Relaxed structures: P21/c TaON(11-1) on P21/c Ag2SiS3(001)

2 cells of TaON(11-1) on 2 of Ag2SiS3(001), with [101] along [100]; the film is strained by +4.7% and +0.2% in the plane and −1.6% along its normal. The learned potential PET-MAD placed the film on the substrate, for up to three pairs of terminations. DFT then relaxed up to 6 Å on each side of the interface, with the rest of the substrate held and the rest of the film rigid, and the same atoms of each slab alone.

The interface (32 Ag, 48 N, 48 O, 48 S, 16 Si and 48 Ta atoms), relaxed in r2SCAN+rVV10:
240
Lattice="6.5875 0 0 0 13.223 0 0 0 53.76" pbc="T T F"
Ag 1.052 6.537 6.712
Ag 1.052 13.148 6.712
S 6.018 1.668 6.788
S 6.018 8.28 6.788
S 2.569 4.672 6.932
S 2.569 11.283 6.932
Ag 0.326 3.821 7.719
Ag 0.326 10.433 7.719
S 3.085 1.165 8.493
S 3.085 7.777 8.493
Si 5.247 1.034 8.628
Si 5.247 7.645 8.628
Si 3.2 5.605 8.699
Si 3.2 12.217 8.699
S 5.347 5.491 8.941
S 5.347 12.102 8.941
Ag 1.731 2.574 10.084
Ag 1.731 9.185 10.084
S 5.893 2.005 10.378
S 5.893 8.616 10.378
S 2.252 4.991 10.472
S 2.252 11.602 10.472
Ag 0.806 0.223 11.601
Ag 4.195 3.529 11.57
Ag 0.806 6.835 11.601
Ag 4.195 10.14 11.57
S 2.739 1.676 12.698
S 5.68 5.317 12.75
S 2.739 8.288 12.698
S 5.68 11.929 12.75
Ag 3.27 5.88 13.229
Ag 3.27 12.492 13.229
S 6.185 2.176 14.19
S 6.185 8.787 14.19
Si 1.756 2.28 14.449
Si 1.756 8.891 14.449
Si 6.295 4.332 14.487
Si 6.295 10.943 14.487
S 1.866 4.436 14.746
S 1.866 11.047 14.746
Ag 4.781 0.731 15.707
Ag 4.781 7.343 15.707
S 2.371 1.294 16.186
S 5.312 4.935 16.238
S 2.371 7.906 16.186
S 5.312 11.547 16.238
Ag 0.658 6.388 17.335
Ag 0.658 13 17.335
Ag 3.855 3.083 17.366
Ag 3.855 9.694 17.366
S 5.789 1.629 18.462
S 2.142 4.6 18.514
S 5.789 8.241 18.462
S 2.142 11.212 18.514
Ag 6.32 4.037 18.994
Ag 6.32 10.649 18.994
S 2.647 1.13 19.954
S 2.647 7.742 19.954
Si 4.806 1.026 20.214
Si 4.806 7.638 20.214
Si 2.757 5.585 20.251
Si 2.757 12.197 20.251
S 4.916 5.482 20.511
S 4.916 12.093 20.511
Ag 1.243 2.574 21.471
Ag 1.243 9.186 21.471
S 5.421 2.011 21.951
S 1.774 4.982 22.003
S 5.421 8.623 21.951
S 1.774 11.594 22.003
Ag 0.318 0.223 23.13
Ag 3.708 3.529 23.099
Ag 0.318 6.835 23.13
Ag 3.708 10.14 23.099
S 2.203 1.686 24.049
S 2.278 8.178 24.254
S 5.31 11.859 24.303
S 5.227 5.358 24.416
Ag 2.911 12.529 24.669
Ag 2.776 5.767 24.791
S 5.585 2.233 25.716
Si 1.175 2.12 25.83
S 5.714 8.793 25.858
Si 1.3 8.756 26.014
Si 5.831 4.353 26.147
Si 5.976 10.95 26.078
S 1.573 10.908 26.223
S 1.427 4.274 26.305
Ag 4.134 0.679 27.075
S 1.687 0.827 27.334
Ag 4.448 7.515 27.699
S 1.861 7.656 27.712
S 5.174 11.739 27.835
S 4.934 4.999 27.952
Ag 3.088 3.264 28.116
Ag 3.34 10.151 28.218
O 5.577 8.492 29.701
O 2.313 2.006 29.855
N 5.877 2.741 30.139
N 0.727 6.147 30.201
N 2.588 9.42 30.177
N 3.951 12.871 30.246
Ta 0.811 8.117 30.386
O 0.564 10.838 30.438
Ta 4.119 1.606 30.574
O 3.816 4.107 30.593
Ta 5.825 4.696 30.721
Ta 2.497 11.409 30.829
O 4.445 6.412 30.882
O 1.193 13.079 30.971
Ta 2.542 5.498 31.137
Ta 5.816 12.109 31.07
Ta 0.832 1.913 31.177
Ta 4.156 8.498 31.156
N 1.134 4.002 31.513
N 4.453 10.64 31.496
N 2.344 7.486 31.716
N 5.633 0.845 31.767
O 6.272 8.3 32.024
O 2.999 1.726 32.152
O 5.557 4.506 32.672
O 2.284 11.124 32.713
N 2.811 5.249 33.108
N 6.135 11.845 33.075
N 4.056 8.696 33.243
N 0.736 2.096 33.286
Ta 0.988 4.269 33.523
Ta 4.316 10.895 33.52
O 0.67 6.361 33.742
Ta 5.962 0.648 33.783
Ta 2.659 7.277 33.77
O 3.98 12.951 33.772
Ta 2.632 1.35 34.026
Ta 5.936 7.955 33.972
O 4.619 2.26 34.105
O 1.319 8.869 34.062
Ta 4.254 4.266 34.274
Ta 0.954 10.884 34.284
N 4.548 6.514 34.502
N 1.255 13.111 34.512
N 2.426 3.342 34.701
N 5.725 9.943 34.694
O 6.258 4.115 35.056
O 2.964 10.726 35.056
O 5.683 0.348 35.743
O 2.389 6.96 35.743
N 2.944 1.114 36.107
N 6.238 7.725 36.107
N 4.098 4.546 36.28
N 0.804 11.157 36.28
Ta 1.111 0.182 36.532
Ta 4.405 6.793 36.532
O 0.785 2.209 36.768
Ta 2.75 3.077 36.809
O 4.078 8.821 36.768
Ta 6.043 9.689 36.809
Ta 6.002 3.838 37.005
O 1.385 4.705 37.046
Ta 2.708 10.449 37.005
O 4.679 11.316 37.046
Ta 4.352 0.116 37.282
Ta 1.058 6.727 37.282
N 4.655 2.377 37.531
N 1.361 8.988 37.531
N 5.812 5.797 37.71
N 2.518 12.408 37.71
O 3.071 6.568 38.072
O 6.365 13.18 38.072
O 2.496 2.802 38.759
O 5.79 9.413 38.759
N 6.345 3.567 39.123
N 3.051 10.179 39.123
N 4.204 0.388 39.295
N 0.91 6.999 39.295
Ta 4.511 2.635 39.547
Ta 1.217 9.247 39.547
O 4.185 4.663 39.783
Ta 6.15 5.531 39.824
O 0.891 11.274 39.783
Ta 2.856 12.142 39.824
Ta 2.815 6.291 40.021
Ta 6.108 12.903 40.021
O 1.491 0.547 40.062
O 4.785 7.158 40.062
Ta 1.165 2.569 40.298
Ta 4.459 9.181 40.298
N 1.468 4.83 40.547
N 4.761 11.441 40.547
N 5.918 1.639 40.725
N 2.624 8.25 40.725
O 3.177 2.41 41.088
O 6.471 9.022 41.088
O 5.896 5.255 41.775
O 2.602 11.867 41.775
N 3.133 6.036 42.125
N 6.427 12.647 42.125
N 1.012 2.857 42.316
N 4.306 9.468 42.316
Ta 1.318 5.1 42.546
Ta 4.612 11.712 42.546
O 4.235 0.495 42.717
O 0.941 7.106 42.717
Ta 6.216 1.414 42.827
Ta 2.923 8.025 42.827
Ta 2.893 2.094 43.054
O 4.895 3.003 43.082
Ta 6.186 8.706 43.054
O 1.601 9.614 43.082
Ta 4.558 5.115 43.303
Ta 1.264 11.726 43.303
N 1.522 0.66 43.588
N 4.816 7.272 43.588
N 2.749 4.145 43.731
N 6.043 10.756 43.731
O 0.016 4.841 44.147
O 3.31 11.453 44.147
O 5.817 0.974 44.712
O 2.523 7.586 44.712
N 3.243 1.908 45.073
N 6.537 8.519 45.073
N 4.438 5.335 45.326
N 1.144 11.947 45.326
Ta 1.473 0.824 45.714
Ta 3.07 3.844 45.736
Ta 4.767 7.436 45.714
Ta 6.364 10.456 45.736
O 1.103 2.893 45.9
O 4.396 9.505 45.9
Ta 6.366 4.597 46.039
Ta 3.072 11.209 46.039
Ta 4.8 1.176 46.321
Ta 1.506 7.788 46.321
O 1.756 5.115 46.424
O 5.049 11.726 46.424
N 4.879 3.16 46.685
N 6.339 6.573 46.679
N 1.585 9.772 46.685
N 3.046 13.184 46.679
O 6.569 0.811 47.04
O 3.275 7.423 47.04

The strained slab of P21/c TaON(11-1) alone (48 N, 48 O and 48 Ta atoms), relaxed in r2SCAN+rVV10:
144
Lattice="6.5875 0 0 0 13.223 0 0 0 30.72" pbc="T T F"
O 2.292 1.929 6.729
O 5.584 8.54 6.728
N 5.819 2.789 7.099
N 0.705 6.2 7.115
N 2.53 9.401 7.096
N 4.002 12.808 7.113
O 3.816 4.262 7.315
O 0.523 10.86 7.327
Ta 4.071 1.564 7.455
Ta 0.777 8.182 7.457
Ta 5.785 4.757 7.742
Ta 2.493 11.364 7.742
O 4.488 6.455 7.925
O 1.191 13.063 7.914
Ta 2.522 5.508 8.049
Ta 5.817 12.117 8.05
Ta 0.828 1.931 8.067
Ta 4.125 8.541 8.069
N 1.131 4.019 8.445
N 4.425 10.63 8.447
N 5.633 0.85 8.687
N 2.338 7.465 8.686
O 3.021 1.751 9.056
O 6.314 8.368 9.057
O 5.55 4.495 9.634
O 2.256 11.106 9.634
N 2.821 5.222 10.038
N 6.116 11.833 10.039
N 0.752 2.089 10.199
N 4.046 8.7 10.201
Ta 1.006 4.252 10.468
Ta 4.3 10.864 10.469
Ta 5.959 0.656 10.71
O 0.67 6.348 10.69
Ta 2.666 7.267 10.71
O 3.964 12.959 10.692
Ta 2.637 1.331 10.951
O 4.622 2.251 11.046
Ta 5.93 7.942 10.952
O 1.328 8.863 11.047
Ta 4.243 4.259 11.23
Ta 0.949 10.87 11.231
N 4.546 6.498 11.453
N 1.253 13.11 11.452
N 2.425 3.324 11.65
N 5.719 9.935 11.65
O 6.256 4.106 12.002
O 2.962 10.718 12.002
O 5.681 0.34 12.689
O 2.387 6.951 12.689
N 2.942 1.105 13.052
N 6.236 7.717 13.052
N 4.096 4.537 13.225
N 0.802 11.149 13.225
Ta 1.109 0.173 13.477
Ta 4.402 6.785 13.477
O 0.783 2.201 13.713
O 4.076 8.812 13.713
Ta 2.748 3.069 13.754
Ta 6.041 9.681 13.754
Ta 6 3.829 13.951
O 1.383 4.697 13.991
Ta 2.706 10.441 13.951
O 4.677 11.308 13.991
Ta 4.35 0.107 14.227
Ta 1.056 6.719 14.227
N 4.653 2.368 14.477
N 1.359 8.98 14.477
N 5.81 5.788 14.655
N 2.516 12.4 14.655
O 3.069 6.56 15.018
O 6.362 13.171 15.018
O 2.494 2.793 15.705
O 5.788 9.405 15.705
N 6.343 3.559 16.068
N 3.049 10.17 16.068
N 4.202 0.379 16.241
N 0.908 6.991 16.241
Ta 4.509 2.627 16.493
Ta 1.215 9.238 16.493
O 4.183 4.654 16.729
O 0.889 11.266 16.729
Ta 6.148 5.522 16.77
Ta 2.854 12.134 16.77
O 1.489 0.538 17.007
Ta 2.812 6.283 16.966
O 4.783 7.15 17.007
Ta 6.106 12.894 16.966
Ta 1.163 2.56 17.243
Ta 4.457 9.172 17.243
N 1.466 4.821 17.492
N 4.759 11.433 17.492
N 5.916 1.63 17.671
N 2.622 8.242 17.671
O 3.175 2.402 18.033
O 6.469 9.013 18.033
O 5.894 5.247 18.72
O 2.6 11.858 18.72
N 3.131 6.027 19.071
N 6.425 12.639 19.071
N 1.01 2.848 19.261
N 4.304 9.46 19.261
Ta 1.316 5.092 19.491
Ta 4.61 11.703 19.491
O 4.233 0.486 19.663
O 0.939 7.098 19.663
Ta 6.214 1.405 19.773
Ta 2.921 8.017 19.773
Ta 2.891 2.086 19.999
O 4.893 2.994 20.028
Ta 6.184 8.697 19.999
O 1.599 9.606 20.028
Ta 4.556 5.106 20.248
Ta 1.262 11.718 20.248
N 1.52 0.652 20.533
N 4.814 7.263 20.533
N 2.747 4.136 20.677
N 6.041 10.748 20.677
O 0.014 4.833 21.093
O 3.308 11.444 21.093
O 5.815 0.966 21.657
O 2.521 7.577 21.657
N 3.241 1.899 22.018
N 6.535 8.511 22.018
N 4.436 5.327 22.272
N 1.142 11.938 22.272
Ta 1.471 0.816 22.659
Ta 3.068 3.836 22.682
Ta 4.765 7.427 22.659
Ta 6.362 10.447 22.682
O 1.101 2.885 22.845
O 4.394 9.496 22.845
Ta 6.364 4.589 22.985
Ta 3.07 11.2 22.985
Ta 4.798 1.168 23.266
Ta 1.504 7.779 23.266
O 1.754 5.106 23.37
O 5.047 11.718 23.37
N 4.877 3.152 23.631
N 6.337 6.564 23.625
N 1.583 9.763 23.631
N 3.043 13.176 23.625
O 6.566 0.803 23.986
O 3.273 7.414 23.986

The interface (32 Ag, 48 N, 48 O, 48 S, 16 Si and 48 Ta atoms), relaxed in r2SCAN+rVV10:
240
Lattice="6.5875 0 0 0 13.223 0 0 0 53.76" pbc="T T F"
Ag 4.303 3.221 6.58
Ag 4.303 9.833 6.58
S 6.163 1.689 6.74
S 2.569 4.848 6.714
S 6.163 8.301 6.74
S 2.569 11.46 6.714
Ag 0.416 3.919 7.582
Ag 0.416 10.531 7.582
S 3.099 1.187 8.371
S 3.099 7.799 8.371
Si 5.276 1.073 8.538
Si 3.235 5.642 8.534
Si 5.276 7.685 8.538
Si 3.235 12.254 8.534
S 5.388 5.536 8.808
S 5.388 12.147 8.808
Ag 1.721 2.577 9.955
Ag 1.721 9.189 9.955
S 5.896 2.011 10.309
S 2.267 4.996 10.289
S 5.896 8.623 10.309
S 2.267 11.608 10.289
Ag 4.195 3.529 11.447
Ag 4.195 10.14 11.447
Ag 0.806 0.223 11.478
Ag 0.806 6.835 11.478
S 2.739 1.676 12.574
S 5.68 5.317 12.626
S 2.739 8.288 12.574
S 5.68 11.929 12.626
Ag 3.27 5.88 13.106
Ag 3.27 12.492 13.106
S 6.185 2.176 14.067
S 6.185 8.787 14.067
Si 1.756 2.28 14.326
Si 1.756 8.891 14.326
Si 6.295 4.332 14.363
Si 6.295 10.943 14.363
S 1.866 4.436 14.623
S 1.866 11.047 14.623
Ag 4.781 0.731 15.583
Ag 4.781 7.343 15.583
S 2.371 1.294 16.063
S 5.312 4.935 16.115
S 2.371 7.906 16.063
S 5.312 11.547 16.115
Ag 3.855 3.083 17.242
Ag 0.658 6.388 17.211
Ag 3.855 9.694 17.242
Ag 0.658 13 17.211
S 5.789 1.629 18.339
S 5.789 8.241 18.339
S 2.142 4.6 18.391
S 2.142 11.212 18.391
Ag 6.32 4.037 18.87
Ag 6.32 10.649 18.87
S 2.647 1.13 19.831
S 2.647 7.742 19.831
Si 4.806 1.026 20.09
Si 2.757 5.585 20.128
Si 4.806 7.638 20.09
Si 2.757 12.197 20.128
S 4.916 5.482 20.387
S 4.916 12.093 20.387
Ag 1.243 2.574 21.348
Ag 1.243 9.186 21.348
S 5.421 2.011 21.828
S 5.421 8.623 21.828
S 1.774 4.982 21.879
S 1.774 11.594 21.879
Ag 0.318 0.223 23.007
Ag 3.708 3.529 22.976
Ag 0.318 6.835 23.007
Ag 3.708 10.14 22.976
S 2.264 1.647 24.003
S 5.149 5.353 24.058
S 5.227 11.894 24.203
S 2.268 8.354 24.271
Ag 2.768 5.937 24.541
Ag 2.782 12.455 24.618
S 5.679 2.199 25.484
Si 1.253 2.326 25.719
Si 5.753 4.359 25.795
S 5.771 8.796 25.752
S 1.335 4.491 25.976
Si 5.837 10.965 25.983
Si 1.325 8.928 26.061
S 1.422 11.091 26.281
Ag 4.176 0.638 26.9
Ag 4.349 7.248 27.082
S 1.945 1.542 27.5
S 4.8 4.859 27.578
S 4.862 11.556 27.738
S 2.047 7.915 27.787
Ag 0.163 13.178 28.025
Ag 0.28 6.119 28.222
O 6.307 7.75 29.933
O 3.076 1.096 29.984
N 0.08 0.283 30.287
O 1.267 5.196 30.294
N 1.493 10.181 30.301
N 4.742 3.395 30.403
N 3.257 6.839 30.375
Ta 1.56 8.228 30.546
Ta 4.86 1.388 30.712
O 4.613 12.227 30.749
Ta 3.263 4.846 30.943
O 5.224 9.908 31.027
Ta 6.577 11.564 30.951
Ta 6.563 4.109 31.24
O 2.006 3.181 31.261
Ta 4.851 7.727 31.277
Ta 3.324 10.819 31.26
Ta 1.653 1.146 31.351
N 5.211 5.63 31.628
N 1.913 12.279 31.689
N 6.412 2.153 31.911
N 3.105 8.857 31.853
O 0.49 8.015 32.202
O 3.776 1.269 32.303
O 3.03 5.161 32.832
O 6.346 11.777 32.856
N 0.303 4.436 33.229
N 3.605 11.048 33.25
N 4.804 7.571 33.375
N 1.53 0.969 33.463
Ta 5.072 5.402 33.659
Ta 1.787 12.009 33.694
Ta 0.149 2.402 33.931
O 4.74 3.319 33.898
Ta 3.432 9.014 33.912
O 1.458 9.934 33.912
Ta 0.12 8.322 34.115
Ta 3.412 1.723 34.183
O 2.093 7.415 34.218
O 5.399 0.801 34.264
Ta 1.725 5.396 34.428
Ta 5.026 12.019 34.439
N 5.32 9.76 34.648
N 2.031 3.182 34.666
N 6.493 6.342 34.835
N 3.208 12.943 34.866
O 3.738 5.556 35.207
O 0.445 12.168 35.207
O 6.457 2.712 35.894
O 3.163 9.323 35.894
N 3.718 1.946 36.257
N 0.424 8.558 36.257
N 1.578 5.126 36.43
N 4.872 11.737 36.43
Ta 1.885 2.878 36.682
Ta 5.178 9.489 36.682
O 1.558 0.851 36.918
O 4.852 7.462 36.918
Ta 0.23 6.594 36.959
Ta 3.524 13.205 36.959
O 5.453 4.966 37.197
Ta 3.482 5.833 37.156
O 2.159 11.578 37.197
Ta 0.188 12.445 37.156
Ta 5.126 2.944 37.432
Ta 1.832 9.556 37.432
N 5.429 0.683 37.682
N 2.135 7.295 37.682
N 3.292 3.874 37.86
N 6.586 10.486 37.86
O 0.551 3.103 38.223
O 3.845 9.715 38.223
O 3.27 0.258 38.91
O 6.564 6.87 38.91
N 3.825 6.104 39.273
N 0.531 12.716 39.273
N 4.978 2.672 39.446
N 1.684 9.284 39.446
Ta 5.285 0.425 39.698
Ta 1.991 7.036 39.698
O 1.665 5.009 39.934
O 4.959 11.62 39.934
Ta 3.63 4.14 39.975
Ta 0.336 10.752 39.975
O 2.265 2.513 40.212
Ta 0.295 3.38 40.172
O 5.559 9.124 40.212
Ta 3.588 9.992 40.172
Ta 1.939 0.491 40.448
Ta 5.232 7.102 40.448
N 5.535 4.841 40.698
N 2.241 11.453 40.698
N 0.105 1.421 40.876
N 3.398 8.033 40.876
O 3.951 0.65 41.238
O 0.657 7.261 41.238
O 3.376 4.416 41.925
O 0.083 11.028 41.925
N 0.613 3.635 42.276
N 3.907 10.247 42.276
N 1.786 0.203 42.466
N 5.08 6.814 42.466
Ta 5.386 4.571 42.696
Ta 2.092 11.183 42.696
O 5.009 2.565 42.868
O 1.715 9.176 42.868
Ta 0.403 1.646 42.978
Ta 3.697 8.258 42.978
O 5.669 0.057 43.233
Ta 3.667 0.965 43.204
O 2.375 6.668 43.233
Ta 0.373 7.577 43.204
Ta 2.038 4.557 43.453
Ta 5.331 11.168 43.453
N 2.296 2.4 43.738
N 5.59 9.011 43.738
N 0.23 5.527 43.882
N 3.523 12.138 43.882
O 4.084 4.83 44.298
O 0.79 11.442 44.298
O 0.003 2.085 44.863
O 3.297 8.697 44.863
N 4.017 1.152 45.224
N 0.723 7.763 45.224
N 1.918 4.336 45.477
N 5.212 10.948 45.477
Ta 2.247 2.236 45.864
Ta 0.55 5.827 45.887
Ta 5.54 8.847 45.864
Ta 3.844 12.438 45.887
O 1.877 0.166 46.05
O 5.17 6.778 46.05
Ta 3.846 5.074 46.19
Ta 0.552 11.686 46.19
Ta 5.574 1.883 46.471
Ta 2.28 8.495 46.471
O 5.823 4.556 46.575
O 2.53 11.168 46.575
N 3.819 3.099 46.83
N 2.359 6.511 46.836
N 0.526 9.71 46.83
N 5.653 13.122 46.836
O 0.755 2.249 47.191
O 4.049 8.86 47.191
